Relaxed surfaces of Ti4Co3Ni9 (P-6m2)

Miller indices refer to the conventional cell with roughly a = 5.1 Å, c = 8.3 Å. A slab's termination, or an adsorbate's site, needn't be the most stable one. Unless it was free, the lattice is the bulk crystal's, which may come from another functional.

A (0001) slab (6 Co, 18 Ni and 8 Ti atoms, net moment 5.9 μB), relaxed in RPBE with the first 16 atoms held:
32
Lattice="5.151 0 0 -2.5755 4.4609 0 0 0 29.3878" pbc="T T F"
Ni 1.281 0.739 6.123
Ni 3.87 0.739 6.123
Ni 2.576 2.982 6.123
Ti 0 2.974 6.295
Ti 0 0 8.14
Co 2.576 0.056 8.204
Co 1.336 2.203 8.204
Co 3.815 2.203 8.204
Ti 0 2.974 10.229
Ni 1.288 0.743 10.306
Ni 3.863 0.743 10.306
Ni 2.576 2.974 10.306
Ni 0 1.44 12.398
Ti 2.576 1.487 12.398
Ni -1.329 3.741 12.398
Ni 1.329 3.741 12.398
Ni 1.288 0.743 14.49
Ni 3.863 0.743 14.49
Ni 2.576 2.974 14.49
Ti 0 2.974 14.567
Ti 0 0 16.593
Co 2.576 0.065 16.593
Co 1.344 2.198 16.593
Co 3.807 2.198 16.593
Ti 0 2.974 18.611
Ni 1.29 0.745 18.702
Ni 3.861 0.745 18.702
Ni 2.576 2.971 18.702
Ni 0 1.51 20.73
Ni -1.268 3.706 20.73
Ni 1.268 3.706 20.73
Ti 2.576 1.487 20.761

A (0001) slab with O added as an adsorbate (18 Co, 54 Ni, 1 O and 24 Ti atoms, net moment 17.9 μB), relaxed in RPBE with the first 48 atoms held:
97
Lattice="0 8.9219 0 -7.7266 4.4609 0 0 0 29.3878" pbc="T T F"
Ni -1.281 0.739 6.123
Ni -2.576 2.982 6.123
Ni -6.446 5.2 6.123
Ni -3.856 5.2 6.123
Ni -1.295 5.2 6.123
Ni -5.151 7.443 6.123
Ni 0 7.443 6.123
Ni -6.432 9.661 6.123
Ni -3.87 9.661 6.123
Ti -5.151 2.974 6.295
Ti 0 2.974 6.295
Ti -2.576 7.435 6.295
Ti 0 0 8.14
Ti -2.576 4.461 8.14
Ti -5.151 8.922 8.14
Co -3.815 2.203 8.204
Co -1.336 2.203 8.204
Co -5.151 4.517 8.204
Co 0 4.517 8.204
Co -6.391 6.664 8.204
Co -3.911 6.664 8.204
Co -1.24 6.664 8.204
Co -2.576 8.977 8.204
Co -6.487 11.125 8.204
Ti -5.151 2.974 10.229
Ti 0 2.974 10.229
Ti -2.576 7.435 10.229
Ni -1.288 0.743 10.306
Ni -2.576 2.974 10.306
Ni -6.439 5.204 10.306
Ni -3.863 5.204 10.306
Ni -1.288 5.204 10.306
Ni -5.151 7.435 10.306
Ni 0 7.435 10.306
Ni -6.439 9.665 10.306
Ni -3.863 9.665 10.306
Ni 0 1.44 12.398
Ti -2.576 1.487 12.398
Ni -6.48 3.741 12.398
Ni -3.822 3.741 12.398
Ni -1.329 3.741 12.398
Ti -5.151 5.948 12.398
Ni -2.576 5.901 12.398
Ti 0 5.948 12.398
Ni -6.398 8.202 12.398
Ni -3.904 8.202 12.398
Ni -1.247 8.202 12.398
Ni -5.151 10.362 12.398
Ni -1.287 0.744 14.488
Ni -2.576 2.976 14.489
Ni -6.437 5.205 14.488
Ni -3.861 5.206 14.491
Ni -1.288 5.204 14.49
Ni -5.148 7.436 14.491
Ni -6.437 9.664 14.489
Ni -3.864 9.666 14.49
Ni -7.725 11.896 14.488
Ti -5.149 2.975 14.566
Ti -7.725 7.436 14.566
Ti -2.574 7.436 14.567
Co -1.345 2.197 16.585
Ti -7.723 4.463 16.587
Co -5.146 4.531 16.591
Ti -2.572 4.463 16.596
Co -0.002 4.531 16.592
Co -6.376 6.661 16.591
Co -3.916 6.661 16.6
Co -1.231 6.659 16.593
Ti -5.147 8.924 16.596
Co -2.575 8.988 16.593
Co -6.497 11.12 16.585
Co -3.804 11.115 16.592
Ti -5.144 2.969 18.591
Ti 0 2.983 18.591
Ti -2.565 7.441 18.595
Ni -1.286 0.754 18.686
Ni -2.575 2.968 18.688
Ni -6.446 5.2 18.685
Ni -3.868 5.211 18.713
Ni -1.301 5.23 18.724
Ni -5.147 7.428 18.713
Ni -3.848 9.641 18.724
Ni -6.444 9.669 18.688
Ni -7.717 11.892 18.686
Ni -0.008 1.518 20.724
Ni -3.887 3.669 20.703
Ni -1.282 3.708 20.707
Ni -6.493 8.182 20.703
Ni -1.235 8.209 20.691
Ni -5.157 10.419 20.707
Ni -6.416 12.616 20.724
Ti -2.569 1.498 20.755
Ni -2.521 5.959 20.791
Ni -3.827 8.22 20.791
Ti -7.714 10.409 20.755
Ti -5.155 5.946 20.89
O -3.878 6.683 21.984

A (0001) slab with O2H added as an adsorbate (18 Co, 1 H, 54 Ni, 2 O and 24 Ti atoms, net moment 18.4 μB), relaxed in RPBE with the first 48 atoms held:
99
Lattice="0 8.9219 0 -7.7266 4.4609 0 0 0 29.3878" pbc="T T F"
Ni -1.281 0.739 6.123
Ni -2.576 2.982 6.123
Ni -6.446 5.2 6.123
Ni -3.856 5.2 6.123
Ni -1.295 5.2 6.123
Ni -5.151 7.443 6.123
Ni 0 7.443 6.123
Ni -6.432 9.661 6.123
Ni -3.87 9.661 6.123
Ti -5.151 2.974 6.295
Ti 0 2.974 6.295
Ti -2.576 7.435 6.295
Ti 0 0 8.14
Ti -2.576 4.461 8.14
Ti -5.151 8.922 8.14
Co -3.815 2.203 8.204
Co -1.336 2.203 8.204
Co -5.151 4.517 8.204
Co 0 4.517 8.204
Co -6.391 6.664 8.204
Co -3.911 6.664 8.204
Co -1.24 6.664 8.204
Co -2.576 8.977 8.204
Co -6.487 11.125 8.204
Ti -5.151 2.974 10.229
Ti 0 2.974 10.229
Ti -2.576 7.435 10.229
Ni -1.288 0.743 10.306
Ni -2.576 2.974 10.306
Ni -6.439 5.204 10.306
Ni -3.863 5.204 10.306
Ni -1.288 5.204 10.306
Ni -5.151 7.435 10.306
Ni 0 7.435 10.306
Ni -6.439 9.665 10.306
Ni -3.863 9.665 10.306
Ni 0 1.44 12.398
Ti -2.576 1.487 12.398
Ni -6.48 3.741 12.398
Ni -3.822 3.741 12.398
Ni -1.329 3.741 12.398
Ti -5.151 5.948 12.398
Ni -2.576 5.901 12.398
Ti 0 5.948 12.398
Ni -6.398 8.202 12.398
Ni -3.904 8.202 12.398
Ni -1.247 8.202 12.398
Ni -5.151 10.362 12.398
Ni -1.285 0.743 14.49
Ni -2.576 2.976 14.49
Ni -6.439 5.205 14.491
Ni -3.864 5.205 14.491
Ni -1.29 5.204 14.49
Ni -5.151 7.435 14.491
Ni 0 7.436 14.49
Ni -6.438 9.664 14.49
Ni -3.864 9.664 14.49
Ti -5.151 2.974 14.565
Ti 0 2.975 14.564
Ti -2.575 7.436 14.564
Co -1.347 2.199 16.587
Ti -7.714 4.467 16.599
Co -5.151 4.531 16.6
Ti -2.588 4.467 16.599
Co -0.003 4.529 16.588
Co -6.38 6.657 16.596
Co -3.923 6.657 16.596
Co -1.228 6.66 16.587
Ti -5.151 8.91 16.6
Co -2.573 8.99 16.588
Co -6.496 11.116 16.587
Co -3.806 11.116 16.587
Ti -5.151 2.974 18.582
Ti -7.724 7.433 18.586
Ti -2.578 7.433 18.586
Ni -1.289 0.746 18.695
Ni -2.575 2.971 18.693
Ni -6.425 5.215 18.721
Ni -3.877 5.215 18.722
Ni -1.286 5.207 18.695
Ni -5.151 7.429 18.706
Ni 0 7.432 18.693
Ni -6.443 9.668 18.698
Ni -3.859 9.668 18.698
Ni -0.012 1.508 20.709
Ni -3.88 3.685 20.699
Ni -1.274 3.708 20.706
Ni -2.563 5.969 20.709
Ni -6.46 8.168 20.707
Ni -3.841 8.169 20.706
Ni -1.301 8.169 20.706
Ni -5.151 10.428 20.717
Ni -6.422 12.607 20.699
Ti -7.721 10.407 20.763
Ti -2.58 10.407 20.762
Ti -5.15 5.917 21.112
O -5.148 5.679 22.915
H -5.145 3.858 23.398
O -5.145 4.683 23.94

A (0001) slab (18 Co, 54 Ni and 24 Ti atoms, net moment 18.1 μB), relaxed in RPBE with the first 48 atoms held:
96
Lattice="0 8.9219 0 -7.7266 4.4609 0 0 0 29.3878" pbc="T T F"
Ni -1.281 0.739 6.123
Ni -2.576 2.982 6.123
Ni -6.446 5.2 6.123
Ni -3.856 5.2 6.123
Ni -1.295 5.2 6.123
Ni -5.151 7.443 6.123
Ni 0 7.443 6.123
Ni -6.432 9.661 6.123
Ni -3.87 9.661 6.123
Ti -5.151 2.974 6.295
Ti 0 2.974 6.295
Ti -2.576 7.435 6.295
Ti 0 0 8.14
Ti -2.576 4.461 8.14
Ti -5.151 8.922 8.14
Co -3.815 2.203 8.204
Co -1.336 2.203 8.204
Co -5.151 4.517 8.204
Co 0 4.517 8.204
Co -6.391 6.664 8.204
Co -3.911 6.664 8.204
Co -1.24 6.664 8.204
Co -2.576 8.977 8.204
Co -6.487 11.125 8.204
Ti -5.151 2.974 10.229
Ti 0 2.974 10.229
Ti -2.576 7.435 10.229
Ni -1.288 0.743 10.306
Ni -2.576 2.974 10.306
Ni -6.439 5.204 10.306
Ni -3.863 5.204 10.306
Ni -1.288 5.204 10.306
Ni -5.151 7.435 10.306
Ni 0 7.435 10.306
Ni -6.439 9.665 10.306
Ni -3.863 9.665 10.306
Ni 0 1.44 12.398
Ti -2.576 1.487 12.398
Ni -6.48 3.741 12.398
Ni -3.822 3.741 12.398
Ni -1.329 3.741 12.398
Ti -5.151 5.948 12.398
Ni -2.576 5.901 12.398
Ti 0 5.948 12.398
Ni -6.398 8.202 12.398
Ni -3.904 8.202 12.398
Ni -1.247 8.202 12.398
Ni -5.151 10.362 12.398
Ni -2.576 2.971 14.49
Ni -6.439 5.201 14.49
Ni -3.863 5.201 14.49
Ni -1.288 5.201 14.49
Ni -5.151 7.432 14.49
Ni 0 7.432 14.49
Ni -6.439 9.662 14.491
Ni -3.864 9.662 14.49
Ni -1.287 9.662 14.491
Ti 0 2.971 14.569
Ti -2.575 7.432 14.569
Ti -5.151 11.893 14.569
Co -1.345 2.191 16.595
Co -5.151 4.521 16.595
Ti -2.576 4.454 16.59
Co 0 4.521 16.595
Co -6.381 6.652 16.595
Co -3.921 6.652 16.595
Co -1.23 6.652 16.595
Ti -5.151 8.915 16.59
Ti 0 8.915 16.59
Co -2.576 8.982 16.595
Co -6.496 11.113 16.595
Co -3.806 11.113 16.595
Ti 0 2.965 18.618
Ti -2.576 7.425 18.618
Ti -5.151 11.886 18.618
Ni -2.575 2.963 18.702
Ni -6.439 5.196 18.7
Ni -3.864 5.196 18.701
Ni -1.286 5.196 18.702
Ni -5.151 7.426 18.7
Ni 0 7.424 18.703
Ni -6.441 9.658 18.702
Ni -3.862 9.658 18.702
Ni -1.29 9.657 18.702
Ni 0 1.498 20.732
Ni -3.882 3.696 20.733
Ni -1.269 3.696 20.733
Ni -2.575 5.959 20.733
Ni -6.457 8.157 20.732
Ni -3.845 8.157 20.732
Ni -1.306 8.157 20.732
Ni -5.151 10.42 20.733
Ni -6.42 12.618 20.733
Ti -5.15 5.936 20.753
Ti 0 5.936 20.755
Ti -2.575 10.398 20.755
